Relaxed structures from a DFT study of these cases:
- (ethylcyclopentadienyl)(pyrrolyl)ruthenium adsorbed on TiN(111), with a full layer of O in the places of the next N, and H on one O in three
- the reaction O-H* + Ru(EtCp)(NC4H4) → O-Ru(EtCp)* + pyrrole (Ru(EtCp)(NC4H4) = (ethylcyclopentadienyl)(pyrrolyl)ruthenium) on TiN(111), with a full layer of O in the places of the next N, and H on one O in three
- the reaction O-H* + Ru(EtCp)(NC4H4) → O-Ru(NC4H4)* + EtCpH (Ru(EtCp)(NC4H4) = (ethylcyclopentadienyl)(pyrrolyl)ruthenium) on TiN(111), with a full layer of O in the places of the next N, and H on one O in three

They can include metastable forms and reference structures, such as a clean host or a free molecule. Learned potentials proposed many of the starting structures, and made any amorphous part.

A slab (C7H12N36O24RuTi48), relaxed in r2SCAN+rVV10 with the first 48 atoms held:
128
Lattice="10.3475 0 0 -5.1737 8.9612 0 0 0 32.5" pbc="T T F"
O 1.725 0 6
O 6.898 0 6
O -0.862 1.494 6
O 4.312 1.494 6
O 1.725 2.987 6
O 6.898 2.987 6
O -0.862 4.481 6
O 4.312 4.481 6
O -3.449 5.974 6
O 1.725 5.974 6
O -0.862 7.468 6
O 4.312 7.468 6
Ti 3.449 0 6.95
Ti 8.623 0 6.95
Ti 0.862 1.494 6.95
Ti 6.036 1.494 6.95
Ti -1.725 2.987 6.95
Ti 3.449 2.987 6.95
Ti 0.862 4.481 6.95
Ti 6.036 4.481 6.95
Ti -1.725 5.974 6.95
Ti 3.449 5.974 6.95
Ti -4.312 7.468 6.95
Ti 0.862 7.468 6.95
N 0 0 8.169
N 5.174 0 8.169
N 2.587 1.494 8.169
N 7.761 1.494 8.169
N 0 2.987 8.169
N 5.174 2.987 8.169
N -2.587 4.481 8.169
N 2.587 4.481 8.169
N 0 5.974 8.169
N 5.174 5.974 8.169
N -2.587 7.468 8.169
N 2.587 7.468 8.169
Ti 1.725 0 9.389
Ti 6.898 0 9.389
Ti -0.862 1.494 9.389
Ti 4.312 1.494 9.389
Ti 1.725 2.987 9.389
Ti 6.898 2.987 9.389
Ti -0.862 4.481 9.389
Ti 4.312 4.481 9.389
Ti -3.449 5.974 9.389
Ti 1.725 5.974 9.389
Ti -0.862 7.468 9.389
Ti 4.312 7.468 9.389
N 0.862 1.495 10.613
N 6.032 1.495 10.613
N -1.718 2.984 10.611
N 3.453 2.985 10.614
N 0.864 4.474 10.612
N 6.035 4.478 10.611
N -1.723 5.976 10.61
N 3.443 5.979 10.612
N -4.311 7.47 10.611
N 0.864 7.467 10.613
N -1.725 8.96 10.61
N 3.443 8.959 10.613
Ti 10.338 0 11.832
Ti 2.584 1.493 11.839
Ti 7.754 1.499 11.844
Ti 5.179 2.996 11.848
Ti 2.593 4.479 11.846
Ti 7.765 4.468 11.817
Ti 0.005 5.965 11.833
Ti 5.16 5.971 11.819
Ti -2.587 7.468 11.842
Ti 0.001 8.959 11.839
Ti 0.003 2.985 11.851
Ti 2.583 7.469 11.851
N -3.448 5.977 13.04
N -0.862 1.513 13.07
N 4.305 1.482 13.082
N 1.71 2.989 13.071
N 6.884 2.979 13.059
N -0.86 4.478 13.069
N 4.31 4.464 13.061
N 1.742 5.984 13.074
N -0.869 7.472 13.058
N 4.308 7.467 13.072
N -3.442 8.957 13.058
N 1.733 8.95 13.071
Ti 0.9 1.429 14.247
Ti 8.543 3 14.238
Ti 6.061 4.523 14.188
Ti 3.501 5.907 14.248
Ti -1.677 5.966 14.25
Ti 0.788 7.467 14.248
Ti 3.451 0.002 14.312
Ti 8.657 0.08 14.251
Ti 6.066 1.417 14.254
Ti 3.368 2.975 14.254
Ti 0.915 4.548 14.253
Ti 6.006 7.505 14.254
O 2.583 1.483 15.276
O 7.754 1.504 15.274
O -2.617 4.533 15.314
O 2.598 4.48 15.277
O 0 5.966 15.274
O 5.233 5.969 15.313
O -2.623 7.405 15.287
O -0.006 8.954 15.277
O 5.166 8.959 15.271
O -0.004 2.99 15.378
O 5.178 2.994 15.378
O 2.593 7.468 15.385
H -0.029 2.959 16.34
H 5.208 3.058 16.339
H 2.583 7.474 16.347
Ru -3.428 6.016 16.787
H 8.26 2.829 17.369
H -0.504 4.812 17.74
H -1.427 7.371 18.225
H -0.644 2.372 18.292
C -1.547 2.991 18.303
H -3.956 8.358 18.306
C -2.329 6.797 18.385
C -3.671 7.322 18.413
C -1.2 4.461 18.511
C -2.388 5.371 18.505
C 5.79 6.206 18.545
H 4.71 6.256 18.541
C 6.565 5.001 18.614
H 6.178 4.002 18.75
H 8.179 2.614 19.118
H -0.68 4.581 19.469

A slab (C11H17N37O24RuTi48, net moment 0.7 μB), relaxed in r2SCAN+rVV10 with the first 48 atoms held:
138
Lattice="10.3475 0 0 -5.1737 8.9612 0 0 0 32.5" pbc="T T F"
O 1.725 0 6
O 6.898 0 6
O -0.862 1.494 6
O 4.311 1.494 6
O 1.725 2.987 6
O 6.898 2.987 6
O -0.862 4.481 6
O 4.311 4.481 6
O -3.449 5.974 6
O 1.725 5.974 6
O -0.862 7.468 6
O 4.312 7.468 6
Ti 3.449 0 6.95
Ti 8.623 0 6.95
Ti 0.862 1.494 6.95
Ti 6.036 1.494 6.95
Ti -1.725 2.987 6.95
Ti 3.449 2.987 6.95
Ti 0.862 4.481 6.95
Ti 6.036 4.481 6.95
Ti -1.725 5.974 6.95
Ti 3.449 5.974 6.95
Ti -4.311 7.468 6.95
Ti 0.862 7.468 6.95
N 0 0 8.17
N 5.174 0 8.17
N 2.587 1.494 8.17
N 7.761 1.494 8.17
N 0 2.987 8.17
N 5.174 2.987 8.17
N -2.587 4.481 8.17
N 2.587 4.481 8.17
N 0 5.974 8.17
N 5.174 5.974 8.17
N -2.587 7.468 8.17
N 2.587 7.468 8.17
Ti 1.725 0 9.389
Ti 6.898 0 9.389
Ti -0.862 1.494 9.389
Ti 4.311 1.494 9.389
Ti 1.725 2.987 9.389
Ti 6.898 2.987 9.389
Ti -0.862 4.481 9.389
Ti 4.311 4.481 9.389
Ti -3.449 5.974 9.389
Ti 1.725 5.974 9.389
Ti -0.862 7.468 9.389
Ti 4.312 7.468 9.389
N 8.621 0 10.613
N 0.86 1.498 10.612
N 6.04 1.492 10.611
N -1.72 2.985 10.614
N 3.457 2.984 10.613
N 0.863 4.479 10.611
N 6.033 4.475 10.612
N -1.732 5.976 10.611
N 3.448 5.977 10.61
N 0.865 7.466 10.61
N 6.03 7.47 10.613
N -1.728 8.957 10.61
Ti -0.002 0.011 11.84
Ti 5.168 0.003 11.825
Ti 2.583 1.493 11.834
Ti 7.762 1.499 11.839
Ti 0.003 2.995 11.85
Ti 5.188 2.971 11.842
Ti 2.593 4.47 11.823
Ti 7.758 4.474 11.842
Ti -0.014 5.972 11.814
Ti 5.176 5.966 11.826
Ti -2.603 7.468 11.833
Ti 2.588 7.47 11.848
N 4.316 1.51 13.061
N 9.477 1.483 13.085
N 1.713 2.984 13.063
N 6.882 2.987 13.069
N -0.856 4.467 13.06
N 4.309 4.484 13.07
N -3.442 5.988 13.061
N 1.729 5.977 13.05
N -0.861 7.463 13.057
N 4.299 7.465 13.066
N -3.441 8.949 13.061
N 1.734 8.956 13.064
Ti 3.486 0.065 14.23
Ti 0.902 1.43 14.243
Ti 6.073 1.434 14.241
Ti 8.555 2.978 14.233
Ti 0.9 4.548 14.237
Ti 6.072 4.548 14.239
Ti -1.681 5.902 14.24
Ti 5.961 7.47 14.24
Ti 8.629 0.007 14.336
Ti 3.37 2.991 14.251
Ti 3.459 5.973 14.331
Ti 0.853 7.467 14.288
O 2.567 7.438 15.234
O -0.015 8.944 15.226
O 0.011 0.005 15.266
O 2.596 1.488 15.263
O 0.017 3.008 15.35
O -2.593 4.49 15.255
O 2.591 4.483 15.256
O -0.003 5.982 15.255
O 5.17 5.968 15.261
O 7.739 1.493 15.386
O 5.185 2.989 15.379
O -2.584 7.466 15.374
H -0.014 3.025 16.321
H 5.291 2.958 16.339
H -2.587 7.463 16.337
H -1.961 3.531 17.009
H -0.184 1.347 17.226
H 3.187 8.774 17.153
H 0.548 7.731 17.269
H 4.493 1.162 17.379
Ru 7.524 1.049 17.668
C -1.663 2.97 17.885
C 5.291 0.836 18.032
C -0.766 1.841 17.993
C 0.768 8.528 17.961
H 2.48 6.55 18.523
H 4.529 7.85 19.042
C 1.737 8.457 19.02
C 5.831 1.548 19.129
C -1.75 3.483 19.21
C -0.416 1.819 19.385
H 5.563 2.549 19.435
C 2.494 7.221 19.386
H -2.352 4.324 19.531
C 6.868 0.754 19.71
H 0.246 1.11 19.865
C 3.927 7.436 19.852
N -1.008 2.79 20.095
H 4.369 6.489 20.165
H 1.926 6.719 20.179
H 7.483 1.047 20.548
H 3.977 8.123 20.698

A slab (C4H7N37O24RuTi48), relaxed in r2SCAN+rVV10 with the first 48 atoms held:
121
Lattice="10.3475 0 0 -5.1737 8.9612 0 0 0 32.5" pbc="T T F"
O 1.725 0 6
O 6.898 0 6
O -0.862 1.494 6
O 4.311 1.494 6
O 1.725 2.987 6
O 6.898 2.987 6
O -0.862 4.481 6
O 4.311 4.481 6
O -3.449 5.974 6
O 1.725 5.974 6
O -0.862 7.468 6
O 4.312 7.468 6
Ti 3.449 0 6.95
Ti 8.623 0 6.95
Ti 0.862 1.494 6.95
Ti 6.036 1.494 6.95
Ti -1.725 2.987 6.95
Ti 3.449 2.987 6.95
Ti 0.862 4.481 6.95
Ti 6.036 4.481 6.95
Ti -1.725 5.974 6.95
Ti 3.449 5.974 6.95
Ti -4.311 7.468 6.95
Ti 0.862 7.468 6.95
N 0 0 8.17
N 5.174 0 8.17
N 2.587 1.494 8.17
N 7.761 1.494 8.17
N 0 2.987 8.17
N 5.174 2.987 8.17
N -2.587 4.481 8.17
N 2.587 4.481 8.17
N 0 5.974 8.17
N 5.174 5.974 8.17
N -2.587 7.468 8.17
N 2.587 7.468 8.17
Ti 1.725 0 9.389
Ti 6.898 0 9.389
Ti -0.862 1.494 9.389
Ti 4.311 1.494 9.389
Ti 1.725 2.987 9.389
Ti 6.898 2.987 9.389
Ti -0.862 4.481 9.389
Ti 4.311 4.481 9.389
Ti -3.449 5.974 9.389
Ti 1.725 5.974 9.389
Ti -0.862 7.468 9.389
Ti 4.312 7.468 9.389
N 0.863 1.498 10.613
N 6.035 1.495 10.61
N -1.717 2.99 10.611
N 3.452 2.989 10.614
N 0.861 4.478 10.613
N 6.032 4.479 10.614
N -1.731 5.975 10.613
N 3.449 5.974 10.611
N -4.31 7.467 10.613
N 0.863 7.464 10.61
N -1.732 8.956 10.611
N 3.451 8.958 10.61
Ti 0.004 0.005 11.835
Ti 5.161 0.001 11.816
Ti 2.593 1.492 11.845
Ti 7.765 1.504 11.817
Ti 5.18 2.978 11.845
Ti 2.585 4.48 11.84
Ti 7.755 4.472 11.845
Ti -0.009 5.973 11.833
Ti 5.173 5.976 11.842
Ti 2.587 7.466 11.841
Ti 0.002 2.988 11.85
Ti -2.591 7.467 11.851
N 1.726 8.955 13.037
N -0.862 1.493 13.072
N 4.307 1.507 13.057
N 1.709 2.982 13.071
N 6.886 2.995 13.059
N -0.862 4.456 13.072
N 4.305 4.489 13.081
N -3.44 5.983 13.071
N 1.732 5.976 13.059
N -0.865 7.467 13.071
N 4.305 7.459 13.06
N -3.432 8.947 13.075
Ti 3.501 0.062 14.249
Ti 6.056 1.451 14.173
Ti 8.542 2.974 14.246
Ti 0.9 4.541 14.25
Ti 0.915 1.42 14.253
Ti 3.367 2.998 14.252
Ti 6.065 4.554 14.255
Ti -1.692 5.891 14.251
Ti 3.449 5.971 14.313
Ti 0.833 7.425 14.255
Ti 5.964 7.463 14.255
Ti 3.498 8.957 14.251
O -0.001 0.004 15.27
O 5.24 0.001 15.311
O 7.723 1.428 15.313
O 2.6 1.491 15.274
O 2.583 4.484 15.274
O 7.753 4.464 15.274
O -0.006 5.972 15.261
O 5.167 5.975 15.276
O 2.542 7.539 15.301
O -0.005 2.98 15.385
O 5.177 2.977 15.374
O -2.574 7.464 15.386
H 5.204 2.924 16.335
H 0.004 3.004 16.347
H -2.545 7.452 16.349
Ru 6.911 0.053 16.778
H 2.753 6.964 18.368
C 2.305 7.944 18.449
C 8.152 0.248 18.478
H 9.218 0.414 18.463
C 5.877 0.497 18.518
C 7.105 1.227 18.518
H 7.219 2.301 18.528
N 0.925 8.077 18.497
H 4.87 0.886 18.562
